Relaxed surfaces of FeGa2P3O12 (C2)

Miller indices refer to the conventional cell with roughly a = 8.7 Å, b = 5.0 Å, c = 11.3 Å, beta = 90.1°. A slab's termination, or an adsorbate's site, needn't be the most stable one. Unless it was free, the lattice is the bulk crystal's, which may come from another functional.

A (112) slab (8 Fe, 16 Ga, 96 O and 24 P atoms), relaxed in r2SCAN+U with the first 64 atoms held:
144
Lattice="9.9401 0 0 -0.2117 14.0696 0 0 0 28.1108" pbc="T T F"
P 2.384 7.04 11.947
P 7.354 7.04 11.947
O 0.564 10.174 11.901
O 5.534 10.174 11.901
O 3.025 2.902 11.951
O 7.995 2.902 11.951
Fe 4.747 14.058 11.969
Fe 9.717 14.058 11.969
O 3.185 8.323 12.215
O 8.155 8.323 12.215
P 1.414 11.377 12.337
P 6.384 11.377 12.337
O 1.015 1.506 12.374
O 5.985 1.506 12.374
Ga 3.98 4.404 12.369
Ga 8.95 4.404 12.369
O 0.934 7.262 12.398
O 5.904 7.262 12.398
O 3.257 0.455 12.562
O 8.227 0.455 12.562
O 2.938 5.855 12.749
O 7.908 5.855 12.749
P 2.467 1.749 12.799
P 7.437 1.749 12.799
Ga -0.101 8.721 12.768
Ga 4.869 8.721 12.768
O 0.492 12.53 12.757
O 5.462 12.53 12.757
O 2.321 11.035 13.523
O 7.291 11.035 13.523
O 0.044 4.103 13.833
O 5.014 4.103 13.833
O 2.571 2.151 14.278
O 7.541 2.151 14.278
O -0.111 9.185 14.536
O 4.859 9.185 14.536
O 0.608 0.305 15.333
O 5.578 0.305 15.333
P -0.033 4.442 15.328
P 4.937 4.442 15.328
O 3.117 7.576 15.283
O 8.087 7.576 15.283
Fe 2.33 11.46 15.351
Fe 7.3 11.46 15.351
O 0.768 5.725 15.596
O 5.738 5.725 15.596
P 3.967 8.779 15.719
P 8.937 8.779 15.719
Ga 1.563 1.806 15.751
Ga 6.533 1.806 15.751
O 3.487 4.664 15.779
O 8.457 4.664 15.779
O 3.356 12.978 15.756
O 8.326 12.978 15.756
O 0.629 11.927 15.944
O 5.599 11.927 15.944
O 0.521 3.257 16.131
O 5.491 3.257 16.131
Ga 2.452 6.123 16.15
Ga 7.422 6.123 16.15
O 3.045 9.932 16.139
O 8.015 9.932 16.139
P -0.162 13.221 16.18
P 4.808 13.221 16.18
O 0.489 8.37 7.909
O 5.459 8.371 7.909
O 3.67 1.065 8.14
O 8.639 1.065 8.14
O 2.78 12.722 8.541
O 7.749 12.723 8.541
O 0.35 5.52 8.639
O 5.318 5.521 8.639
O 3.359 9.735 8.767
O 8.329 9.735 8.767
O 0.788 3.074 9.023
O 5.758 3.075 9.021
P -0.132 9.344 8.951
P 4.839 9.344 8.951
O 0.635 10.669 9.021
O 5.605 10.669 9.021
Fe 2.492 2.33 9.071
Fe 7.462 2.331 9.071
O 3.452 3.941 9.176
O 8.422 3.942 9.176
P 3.212 14.036 9.205
P 8.182 14.036 9.205
Ga 0.948 7.096 9.29
Ga 5.918 7.096 9.29
P -0.051 4.274 9.45
P 4.919 4.274 9.449
Ga 2.353 11.16 9.382
Ga 7.323 11.16 9.382
O 2.291 0.667 10.019
O 7.261 0.668 10.019
O 4.415 13.776 10.123
O 9.385 13.776 10.123
O -0.006 8.423 10.204
O 4.964 8.423 10.204
O 2.377 6.736 10.419
O 7.347 6.736 10.419
O 0.14 4.611 10.946
O 5.11 4.61 10.946
O 2.32 11.731 11.141
O 7.29 11.731 11.142
O -0.094 8.47 16.923
O 4.876 8.47 16.923
O 2.731 1.658 17.154
O 7.701 1.658 17.154
O -0.141 13.58 17.698
O 4.829 13.58 17.698
O 2.534 11.751 17.9
O 7.504 11.751 17.9
O 2.173 6.425 17.959
O 7.143 6.425 17.959
O 4.822 5.37 18.085
O 9.792 5.37 18.085
P 2.552 1.913 18.664
P 7.522 1.913 18.664
Fe -0.027 9.005 18.737
Fe 4.943 9.004 18.737
Ga 3.409 13.152 18.804
Ga 8.379 13.152 18.804
P 0.98 6.102 18.878
P 5.95 6.102 18.878
O 1.079 2.232 18.955
O 6.049 2.232 18.955
Ga 0.11 3.772 19.034
Ga 5.08 3.772 19.034
O 3.208 9.557 19.13
O 8.178 9.557 19.13
O 3.41 3.076 19.158
O 8.38 3.076 19.158
P 2.427 10.873 19.189
P 7.397 10.873 19.189
O 2.915 0.626 19.421
O 7.885 0.627 19.422
O 0.961 10.484 19.407
O 5.931 10.484 19.407
O 0.506 7.403 19.536
O 5.476 7.403 19.536
O 1.267 5.006 19.944
O 6.237 5.006 19.944
O 3.051 11.884 20.195
O 8.021 11.884 20.195

A (10-1) slab (6 Fe, 12 Ga, 72 O and 18 P atoms), relaxed in r2SCAN+U with the first 40 atoms held:
108
Lattice="4.9017 0 0 0 28.1255 0 0 0 24.7674" pbc="T T F"
O 1.023 13.798 10.5
O 1.023 27.86 10.5
O 3.474 11.696 10.837
O 3.474 25.759 10.837
O 0.898 4.743 11.195
O 0.898 18.806 11.195
Ga 3.342 7.058 11.93
Ga 3.342 21.121 11.93
P 0.89 0.064 11.994
O 4.002 3.21 11.995
O 1.442 9.918 11.972
P 0.89 14.127 11.994
O 4.002 17.273 11.995
O 1.442 23.981 11.972
O 1.646 1.366 12.301
O 1.646 15.429 12.301
O 4.321 0.263 12.388
P 4.891 4.399 12.384
O 4.321 8.535 12.379
Fe 2.473 11.431 12.384
O 4.321 14.326 12.388
P 4.891 18.462 12.384
O 4.321 22.598 12.379
Fe 2.473 25.494 12.384
O 1.646 7.433 12.467
O 1.646 21.496 12.467
Ga 3.342 1.741 12.837
O 4.002 5.589 12.772
P 0.89 8.734 12.774
O 1.442 12.944 12.795
Ga 3.342 15.804 12.837
O 4.002 19.651 12.772
P 0.89 22.797 12.774
O 1.442 27.006 12.795
O 0.898 4.056 13.572
O 0.898 18.119 13.572
O 3.474 11.166 13.931
O 3.474 25.228 13.931
O 1.023 9.064 14.267
O 1.023 23.127 14.267
O 3.965 1.487 7.864
O 3.965 15.549 7.865
O 2.136 8.165 8.113
O 2.138 22.227 8.113
O 1.371 5.784 8.574
O 3.812 12.606 8.569
O 1.372 19.846 8.575
O 3.815 26.668 8.569
O 1.87 2.767 8.812
O 1.87 16.829 8.813
P 3.364 2.414 8.946
P 3.365 16.477 8.947
O 4.096 3.757 9.045
Ga 1.005 9.438 9.011
O 4.23 10.137 8.954
O 1.924 11.014 8.994
O 4.097 17.819 9.045
Ga 1.007 23.5 9.011
O 4.232 24.2 8.956
O 1.926 25.077 8.992
Fe 4.545 0.141 9.21
P 1.859 7.095 9.209
Fe 4.544 14.203 9.21
P 1.861 21.158 9.209
P 3.384 11.35 9.339
P 3.386 25.413 9.339
Ga 0.915 4.237 9.419
Ga 0.916 18.299 9.42
O 0.75 7.861 9.999
O 0.751 21.924 9.999
O 3.062 6.78 10.116
O 3.062 20.841 10.116
O 3.558 1.474 10.172
O 3.558 15.536 10.173
O 3.557 7.323 14.595
O 3.556 21.385 14.595
O 3.061 2.017 14.652
O 3.063 16.08 14.652
O 0.749 0.936 14.768
O 0.752 14.997 14.769
Ga 0.914 4.56 15.348
Ga 0.918 18.622 15.349
P 3.385 11.509 15.429
P 3.383 25.572 15.429
P 1.859 1.701 15.558
Fe 4.546 8.655 15.558
P 1.861 15.763 15.558
Fe 4.544 22.718 15.556
O 4.094 5.04 15.723
O 4.099 19.103 15.724
P 3.363 6.382 15.821
O 1.926 11.844 15.776
O 4.232 12.721 15.815
Ga 1.007 13.421 15.758
P 3.367 20.444 15.821
O 1.922 25.908 15.773
O 4.229 26.784 15.816
Ga 1.004 27.484 15.758
O 1.868 6.03 15.955
O 1.873 20.09 15.958
O 1.37 3.013 16.193
O 3.814 10.252 16.197
O 1.372 17.075 16.193
O 3.81 24.314 16.197
O 2.135 0.632 16.655
O 2.139 14.694 16.655
O 3.964 7.309 16.903
O 3.971 21.372 16.901

A (111) slab (6 Fe, 12 Ga, 72 O and 18 P atoms), relaxed in r2SCAN+U with the first 42 atoms held:
108
Lattice="9.9401 0 0 -2.6288 11.9598 0 0 0 26.0743" pbc="T T F"
Ga 1.563 2.806 11.048
Ga 6.533 2.806 11.048
O 0.521 4.306 11.002
O 5.491 4.306 11.002
O 0.608 1.248 11.072
O 5.578 1.248 11.072
O 2.442 8.005 11.775
O 7.412 8.005 11.775
O 3.568 0.028 11.872
O 8.538 0.028 11.872
Fe -0.087 10.417 11.913
Fe 4.883 10.417 11.913
P 0.05 0.381 12.211
P 5.02 0.381 12.211
O -1.788 11.032 12.349
O 3.182 11.032 12.349
O 2.597 2.931 12.537
O 7.567 2.931 12.537
O 0.699 6.672 12.946
O 5.669 6.672 12.946
P 1.549 7.949 13.024
P 6.519 7.949 13.024
O 0.628 9.175 13.1
O 5.598 9.175 13.1
O 0.154 1.184 13.516
O 5.124 1.184 13.516
O 3.32 4.985 13.77
O 8.29 4.985 13.77
P 2.52 3.679 13.875
P 7.49 3.679 13.875
O 1.07 4.02 14.245
O 6.04 4.02 14.245
Ga 0.035 5.523 14.188
Ga 5.005 5.523 14.188
O 2.457 7.957 14.258
O 7.427 7.957 14.258
Ga 4.116 1.27 15.026
Ga 9.086 1.27 15.026
O 3.074 2.77 14.98
O 8.044 2.77 14.98
O 0.532 11.672 15.05
O 5.502 11.672 15.05
O 7.536 2.603 7.155
O 3.106 2.896 7.196
O 3.456 10.317 7.817
O 0.255 9.9 7.967
O 5.812 1.006 8.182
P 7.204 1.513 8.217
Fe 1.795 11.361 8.237
O 0.97 1.925 8.26
P 2.569 2.113 8.302
Ga 7.664 4.045 8.301
O 8.297 0.458 8.353
O 3.047 0.633 8.423
O -0.575 4.616 8.638
O 5.979 4.738 8.571
O -1.62 8.26 8.711
Fe 0.144 0.465 8.924
P -0.826 9.586 8.965
O 3.212 8.198 9.06
O -1.907 10.701 9.056
P 3.452 9.703 9.218
O 7.495 2.514 9.523
O 0.977 6.335 9.627
O 2.773 2.738 9.726
P 5.275 5.324 9.844
O 3.761 5.542 9.79
O 2.264 10.458 9.879
P -0.069 5.281 9.962
O 5.895 6.71 10.028
Ga 7.607 7.34 10.121
O 4.714 9.902 10.102
Ga 2.613 6.954 10.199
O -0.266 9.393 10.393
O 8.605 5.866 10.592
O 3.487 10.322 15.534
O 4.786 6.244 15.891
O -0.226 6.293 15.854
Fe 2.503 8.752 15.878
Fe 7.573 8.977 15.89
O 0.73 9.266 15.938
P 4.882 10.715 16.076
P 0.229 10.685 16.212
O 7.433 5.247 16.288
O 2.413 5.423 16.266
O 5.807 9.529 16.287
O -1.284 10.524 16.349
O 0.319 1.453 16.371
O 5.244 1.466 16.504
P 8.527 6.204 16.836
P 3.604 6.216 16.878
O 8.022 7.637 17.079
O 3.222 7.679 17.192
O 1.042 11.177 17.462
O 4.518 11.35 17.456
Ga 2.474 4.12 17.628
O 0.824 3.494 17.748
Ga 7.752 3.983 17.655
Ga 2.764 11.79 17.661
P 0.164 2.056 17.816
P 5.042 2.332 17.89
O 8.562 2.417 17.921
O 3.578 2.685 17.913
O 5.974 3.508 17.953
O 3.797 5.434 18.194
O -1.116 5.501 18.184
O 0.666 1.183 18.872
O 5.358 1.206 18.891

A (101) slab (6 Fe, 12 Ga, 72 O and 18 P atoms), relaxed in r2SCAN+U with the first 40 atoms held:
108
Lattice="4.9017 0 0 0 28.3392 0 0 0 25.0332" pbc="T T F"
O 3.893 8.063 10.475
O 3.893 22.233 10.475
O 1.442 12.28 11.154
O 1.442 26.45 11.154
O 4.002 5.092 11.462
O 4.002 19.262 11.462
Ga 0.892 1.53 11.8
P 3.341 8.544 11.821
Ga 0.892 15.7 11.8
P 3.341 22.714 11.821
O 0.898 3.355 11.887
O 1.87 8.112 11.915
O 3.474 10.072 11.874
O 0.898 17.524 11.887
O 1.87 22.282 11.915
O 3.474 24.242 11.874
O 4.097 0.917 12.029
O 4.097 15.086 12.029
P 4.891 4.419 12.517
Fe 2.473 11.504 12.517
P 4.891 18.589 12.517
Fe 2.473 25.674 12.517
O 4.097 7.922 13.004
O 4.097 22.092 13.004
O 1.87 0.727 13.118
O 0.898 5.484 13.146
O 1.87 14.897 13.118
O 0.898 19.654 13.146
P 3.341 0.295 13.213
Ga 0.892 7.309 13.234
O 3.474 12.936 13.159
P 3.341 14.465 13.213
Ga 0.892 21.478 13.234
O 3.474 27.106 13.159
O 4.002 3.747 13.571
O 4.002 17.916 13.571
O 1.442 10.729 13.879
O 1.442 24.898 13.879
O 3.893 0.776 14.559
O 3.893 14.945 14.559
O 1.828 5.454 7.166
O 1.829 19.622 7.167
O 3.215 0.855 8.372
O 1.255 2.611 8.399
P 1.102 5.883 8.363
O 1.05 7.5 8.391
O 3.213 15.025 8.371
O 1.253 16.781 8.4
P 1.102 20.052 8.363
O 1.05 21.669 8.39
O 4.533 5.471 8.519
O 4.533 19.641 8.519
O 1.412 12.556 8.727
O 1.412 26.726 8.727
P 2.375 1.984 9.084
P 2.373 16.154 9.084
Ga 2.801 13.578 9.347
Ga 2.801 27.747 9.347
Ga 3.435 4.735 9.742
O 1.808 5.567 9.736
O 0.651 10.374 9.73
Ga 3.435 18.905 9.742
O 1.808 19.737 9.736
O 0.653 24.543 9.73
O 3.371 2.898 9.817
Fe 0.746 8.488 9.833
O 3.37 17.067 9.817
Fe 0.745 22.657 9.832
P 0.642 11.881 9.872
P 0.642 26.05 9.872
O 4.11 12.438 9.984
O 4.11 26.605 9.983
O 1.815 0.926 10.304
O 1.814 15.095 10.304
O 1.814 7.914 14.729
O 1.815 22.083 14.729
O 4.11 10.571 15.049
O 4.11 24.742 15.05
Fe 0.745 0.352 15.201
O 3.37 5.941 15.216
P 0.642 11.128 15.162
Fe 0.746 14.52 15.201
O 3.371 20.111 15.216
P 0.642 25.298 15.162
O 1.808 3.272 15.297
Ga 3.435 4.104 15.291
O 0.651 12.635 15.303
O 1.808 17.442 15.297
Ga 3.435 18.274 15.291
O 0.653 26.805 15.303
Ga 2.801 9.43 15.686
Ga 2.801 23.601 15.686
P 2.373 6.855 15.949
P 2.375 21.024 15.949
O 1.412 10.452 16.306
O 1.412 24.622 16.306
O 4.533 3.368 16.514
O 4.533 17.537 16.514
O 1.05 1.34 16.643
O 1.253 6.227 16.633
O 1.05 15.509 16.642
O 1.255 20.397 16.634
P 1.102 2.956 16.67
O 3.213 7.984 16.663
P 1.102 17.125 16.67
O 3.215 22.154 16.662
O 1.829 3.386 17.866
O 1.828 17.554 17.867
